Relaxed structures: Pnma SrHfO3(001) on Fm-3m ThO2(110)

1 cell of SrHfO3(001) on 2 of ThO2(110), with [100] along [001]; the film is strained by −3.0% and −3.3% in the plane and +2.3% along its normal. The learned potential PET-MAD placed the film on the substrate, for up to three pairs of terminations. DFT then relaxed up to 6 Å on each side of the interface, with the rest of the substrate held and the rest of the film rigid, and the same atoms of each slab alone.

The interface (14 Hf, 82 O, 14 Sr and 20 Th atoms), relaxed in r2SCAN+rVV10:
130
Lattice="0 5.5896 0 -7.9049 0 0 0 0 53.76" pbc="T T F"
O -3.952 1.472 7.101
O 0 1.472 7.101
O -3.952 4.104 7.104
O 0 4.104 7.104
Th -5.923 2.789 7.207
Th -1.971 2.789 7.207
Th -7.903 5.585 8.878
Th -3.951 5.585 8.878
O -5.926 1.411 9.003
O -1.974 1.411 9.003
O -5.928 4.168 9.004
O -1.976 4.168 9.004
O -3.954 1.395 10.978
O -0.001 1.395 10.978
Th -5.927 2.793 10.997
Th -1.974 2.793 10.997
O -3.953 4.188 10.976
O -0.001 4.188 10.976
Th -3.952 0 12.947
Th 0 0 12.947
O -5.929 1.397 12.947
O -1.976 1.397 12.947
O -5.929 4.192 12.947
O -1.976 4.192 12.947
O -3.952 1.397 14.923
O 0 1.397 14.923
Th -5.929 2.795 14.923
Th -1.976 2.795 14.923
O -3.952 4.192 14.923
O 0 4.192 14.923
Th -3.952 0 16.9
Th 0 0 16.9
O -5.929 1.397 16.9
O -1.976 1.397 16.9
O -5.929 4.192 16.9
O -1.976 4.192 16.9
O -3.952 1.397 18.876
O 0 1.397 18.876
Th -5.929 2.795 18.876
Th -1.976 2.795 18.876
O -3.952 4.192 18.876
O 0 4.192 18.876
Th -3.952 0.005 20.826
Th 0.001 0.005 20.826
O -1.976 1.395 20.839
O -5.928 4.196 20.841
O -5.929 1.398 20.857
O -1.976 4.19 20.86
O -3.929 1.417 22.821
O -0.023 1.418 22.821
O -7.889 4.21 22.813
O -3.967 4.21 22.813
Th -5.928 2.808 22.88
Th -1.976 2.814 22.876
Th -7.893 0.004 24.685
Th -3.961 0.005 24.686
O -5.928 4.285 24.747
O -1.975 4.297 24.679
O -5.929 1.453 24.83
O -1.977 1.467 24.967
O -3.865 4.666 26.867
O -0.083 4.666 26.866
Sr -1.974 3.191 26.967
Sr -5.926 3.259 27.083
O -5.925 0.693 27.714
O -1.973 0.875 28.184
Hf -7.866 0.511 28.307
Hf -3.984 0.509 28.309
O -7.601 2.378 29.091
O -4.25 2.377 29.093
O -7.746 5.178 29.976
O -4.103 5.178 29.98
O -1.973 3.352 30.592
Hf -3.943 3.321 30.898
Hf -0.002 3.324 30.896
Sr -1.971 0.4 31.148
Sr -5.926 0.684 31.147
O -5.925 3.299 31.408
O -3.703 1.788 32.289
O -0.242 1.797 32.296
O -3.628 4.56 32.618
O -0.318 4.574 32.606
O -5.924 0.446 33.471
Hf -7.9 0.525 33.94
Hf -3.948 0.526 33.94
Sr -1.972 3.224 33.928
Sr -5.925 3.419 33.95
O -1.974 0.593 34.405
O -7.579 2.066 35.273
O -4.271 2.081 35.26
O -7.585 4.862 35.554
O -4.266 4.875 35.565
O -1.974 3.379 36.419
Sr -1.971 0.429 36.898
Sr -5.925 0.623 36.876
Hf -7.901 3.32 36.888
Hf -3.949 3.321 36.887
O -5.924 3.25 37.354
O -3.633 1.764 38.207
O -0.314 1.779 38.219
O -3.628 4.56 38.513
O -0.318 4.574 38.501
O -5.924 0.446 39.365
Hf -7.9 0.525 39.834
Hf -3.948 0.526 39.835
Sr -1.972 3.224 39.823
Sr -5.925 3.419 39.845
O -1.974 0.593 40.3
O -7.579 2.066 41.167
O -4.271 2.081 41.155
O -7.585 4.862 41.448
O -4.266 4.875 41.46
O -1.973 3.383 42.348
Sr -1.972 0.41 42.748
Sr -5.929 0.608 42.818
Hf -7.892 3.347 42.802
Hf -3.959 3.348 42.8
O -5.925 3.136 43.267
O -3.647 1.685 44.014
O -0.308 1.691 44.023
O -3.758 4.599 44.401
O -0.179 4.606 44.397
Hf -3.885 0.753 45.727
Hf -0.057 0.755 45.731
O -5.922 0.347 45.775
Sr -1.968 3.432 45.836
Sr -5.92 3.456 45.757
O -1.969 0.261 46.272
O -7.854 2.424 46.687
O -3.982 2.425 46.682

The strained slab of Pnma SrHfO3(001) alone (14 Hf, 42 O and 14 Sr atoms), relaxed in r2SCAN+rVV10:
70
Lattice="0 5.5896 0 -7.9049 0 0 0 0 33.6" pbc="T T F"
O -3.911 4.22 7.008
O -0.032 4.219 7.005
O -5.923 0.801 7.417
O -1.971 0.68 7.927
Sr -5.924 3.209 7.87
Sr -1.972 3.178 7.924
Hf -7.833 0.297 7.957
Hf -4.014 0.298 7.961
O -7.721 2.017 9.309
O -4.127 2.021 9.305
O -7.558 4.933 9.651
O -4.283 4.937 9.658
O -1.971 3.527 10.404
Sr -1.968 0.457 10.868
Sr -5.924 0.65 10.938
Hf -3.934 3.302 10.896
Hf -0.007 3.303 10.895
O -5.923 3.24 11.345
O -3.596 1.786 12.237
O -0.346 1.797 12.245
O -3.627 4.567 12.531
O -0.317 4.582 12.519
O -5.923 0.454 13.384
Sr -1.971 3.231 13.842
Hf -7.899 0.532 13.853
Hf -3.947 0.533 13.853
Sr -5.924 3.427 13.864
O -1.972 0.6 14.319
O -7.578 2.074 15.186
O -4.269 2.088 15.173
O -7.584 4.869 15.467
O -4.265 4.883 15.478
O -1.973 3.386 16.332
Sr -1.97 0.436 16.811
Sr -5.924 0.63 16.789
Hf -7.9 3.327 16.801
Hf -3.947 3.328 16.8
O -5.923 3.257 17.267
O -3.631 1.772 18.12
O -0.313 1.786 18.132
O -3.627 4.567 18.426
O -0.317 4.582 18.414
O -5.923 0.454 19.279
Hf -7.899 0.532 19.747
Hf -3.947 0.533 19.748
Sr -1.971 3.231 19.736
Sr -5.924 3.427 19.758
O -1.972 0.6 20.213
O -7.578 2.074 21.08
O -4.269 2.088 21.068
O -7.584 4.869 21.361
O -4.265 4.883 21.373
O -1.972 3.39 22.261
Sr -1.971 0.417 22.661
Sr -5.928 0.616 22.731
Hf -7.891 3.354 22.715
Hf -3.958 3.356 22.713
O -5.924 3.144 23.18
O -3.645 1.692 23.928
O -0.307 1.699 23.936
O -3.756 4.606 24.314
O -0.178 4.614 24.31
Hf -3.884 0.76 25.64
Hf -0.055 0.762 25.644
O -5.921 0.354 25.688
Sr -1.967 3.439 25.749
Sr -5.919 3.463 25.67
O -1.968 0.268 26.185
O -7.853 2.431 26.6
O -3.981 2.432 26.595

The interface (14 Hf, 82 O, 14 Sr and 20 Th atoms), relaxed in r2SCAN+rVV10:
130
Lattice="0 5.5896 0 -7.9049 0 0 0 0 53.76" pbc="T T F"
O -3.952 1.472 7.008
O 0 1.472 7.008
O -3.952 4.104 7.011
O 0 4.104 7.011
Th -5.923 2.789 7.114
Th -1.971 2.789 7.114
Th -7.903 5.585 8.785
Th -3.951 5.585 8.785
O -5.926 1.411 8.909
O -1.974 1.411 8.909
O -5.928 4.168 8.91
O -1.976 4.168 8.91
O -3.954 1.395 10.884
O -0.001 1.395 10.884
Th -5.927 2.793 10.903
Th -1.974 2.793 10.903
O -3.953 4.188 10.882
O -0.001 4.188 10.882
Th -3.952 0 12.853
Th 0 0 12.853
O -5.929 1.397 12.853
O -1.976 1.397 12.853
O -5.929 4.192 12.853
O -1.976 4.192 12.853
O -3.952 1.397 14.83
O 0 1.397 14.83
Th -5.929 2.795 14.83
Th -1.976 2.795 14.83
O -3.952 4.192 14.83
O 0 4.192 14.83
Th -3.952 0 16.806
Th 0 0 16.806
O -5.929 1.397 16.806
O -1.976 1.397 16.806
O -5.929 4.192 16.806
O -1.976 4.192 16.806
O -3.952 1.397 18.782
O 0 1.397 18.782
Th -5.929 2.795 18.782
Th -1.976 2.795 18.782
O -3.952 4.192 18.782
O 0 4.192 18.782
Th 0 0.014 20.733
O -2.01 1.401 20.75
O -5.952 4.196 20.749
Th -3.949 5.58 20.739
O -5.894 1.406 20.77
O -1.947 4.193 20.767
O -0.022 1.385 22.646
O -3.966 4.216 22.667
O -3.933 1.423 22.804
Th -5.918 2.805 22.773
Th -1.968 2.805 22.78
O -7.881 4.168 22.769
Th -3.929 0.102 24.643
Th -0.007 5.521 24.604
O -6.125 1.399 24.679
O -2.111 4.248 24.66
O -1.78 1.413 24.779
O -5.748 4.233 24.763
O -4.068 1.478 26.547
Sr -6.12 2.76 26.731
O -0.033 4.385 26.668
Sr -2.069 2.907 26.87
O -2.34 5.233 27.785
O -6.209 0.414 28.119
Hf -0.326 0.029 28.267
Hf -4.157 0.404 28.284
O -0.662 1.893 28.977
O -3.616 1.865 29.355
O -4.236 4.727 29.876
O -0.33 4.74 29.965
O -6.206 2.687 30.559
Hf -0.277 2.893 30.881
Hf -4.246 2.983 30.946
Sr -6.201 0.068 31.123
Sr -2.303 0.219 31.099
O -2.239 2.998 31.411
O -4.448 1.401 32.334
O -0.09 1.375 32.279
O -7.864 4.144 32.612
O -4.554 4.158 32.6
O -2.255 0.03 33.465
Hf -4.232 0.109 33.934
Hf -0.28 0.11 33.934
Sr -6.208 2.808 33.923
Sr -2.256 3.003 33.945
O -6.21 0.177 34.4
O -3.91 1.65 35.267
O -0.602 1.665 35.254
O -3.916 4.446 35.548
O -0.597 4.46 35.559
O -6.21 2.963 36.413
Sr -6.207 0.013 36.892
Sr -2.257 0.207 36.87
Hf -4.232 2.904 36.882
Hf -0.28 2.905 36.881
O -2.255 2.834 37.348
O -7.869 1.349 38.201
O -4.55 1.363 38.213
O -7.864 4.144 38.507
O -4.554 4.158 38.495
O -2.255 0.03 39.36
Hf -4.232 0.109 39.828
Hf -0.28 0.11 39.829
Sr -6.208 2.808 39.818
Sr -2.256 3.003 39.84
O -6.21 0.177 40.294
O -0.602 1.665 41.149
O -3.91 1.65 41.162
O -3.916 4.446 41.443
O -0.597 4.46 41.454
O -6.212 2.885 42.308
Sr -6.179 0.077 42.747
Sr -2.266 0.178 42.819
Hf -4.235 2.88 42.784
Hf -0.276 2.949 42.792
O -2.257 2.873 43.228
O -0.051 1.246 43.97
O -4.595 4.386 44.132
O -4.465 1.514 44.319
O -0.001 4.125 44.466
O -2.252 0.064 45.617
Hf -0.221 0.324 45.692
Sr -2.242 2.899 45.708
Hf -4.287 5.416 45.751
Sr -6.179 2.853 45.869
O -6.197 0.148 46.255
O -0.351 1.976 46.702
O -4.152 3.774 46.78

The strained slab of Pnma SrHfO3(001) alone (14 Hf, 42 O and 14 Sr atoms), relaxed in r2SCAN+rVV10:
70
Lattice="0 5.5896 0 -7.9049 0 0 0 0 33.6" pbc="T T F"
O -4.301 2.017 6.919
O -0.188 3.845 6.959
O -2.252 0.082 7.42
Sr -2.262 2.95 7.805
Hf -4.164 0.377 7.935
Sr -6.209 2.914 7.974
Hf -0.322 5.488 7.97
O -6.194 0.131 8.075
O -0.536 1.679 9.207
O -3.967 4.27 9.34
O -3.892 1.392 9.574
O -0.516 4.549 9.679
O -6.194 2.958 10.446
Sr -6.179 0.046 10.858
Sr -2.25 0.146 10.927
Hf -4.216 2.925 10.897
Hf -0.267 2.87 10.883
O -2.24 2.914 11.357
O -7.866 1.341 12.195
O -4.565 1.405 12.28
O -7.85 4.152 12.518
O -4.54 4.166 12.506
O -2.242 0.038 13.37
Hf -4.218 0.117 13.839
Hf -0.266 0.118 13.84
Sr -6.195 2.816 13.828
Sr -2.243 3.011 13.85
O -6.196 0.185 14.305
O -3.896 1.658 15.172
O -0.588 1.673 15.16
O -3.902 4.454 15.453
O -0.584 4.468 15.465
O -6.196 2.971 16.319
Sr -6.194 0.021 16.798
Sr -2.243 0.215 16.775
Hf -4.219 2.912 16.787
Hf -0.266 2.913 16.787
O -2.242 2.842 17.253
O -7.855 1.356 18.107
O -4.536 1.371 18.119
O -7.85 4.152 18.412
O -4.54 4.166 18.401
O -2.242 0.038 19.265
Hf -4.218 0.117 19.734
Hf -0.266 0.118 19.735
Sr -6.195 2.816 19.723
Sr -2.243 3.011 19.745
O -6.196 0.185 20.2
O -3.896 1.658 21.067
O -0.588 1.673 21.054
O -3.902 4.454 21.348
O -0.584 4.468 21.36
O -6.198 2.892 22.214
Sr -6.165 0.085 22.652
Sr -2.252 0.186 22.725
Hf -4.221 2.888 22.689
Hf -0.263 2.957 22.698
O -2.243 2.881 23.133
O -0.037 1.254 23.875
O -4.581 4.393 24.037
O -4.451 1.522 24.224
O -7.892 4.133 24.372
O -2.238 0.071 25.522
Hf -0.207 0.332 25.597
Sr -2.228 2.907 25.613
Hf -4.273 5.424 25.656
Sr -6.166 2.861 25.774
O -6.183 0.156 26.161
O -0.337 1.984 26.608
O -4.139 3.781 26.685
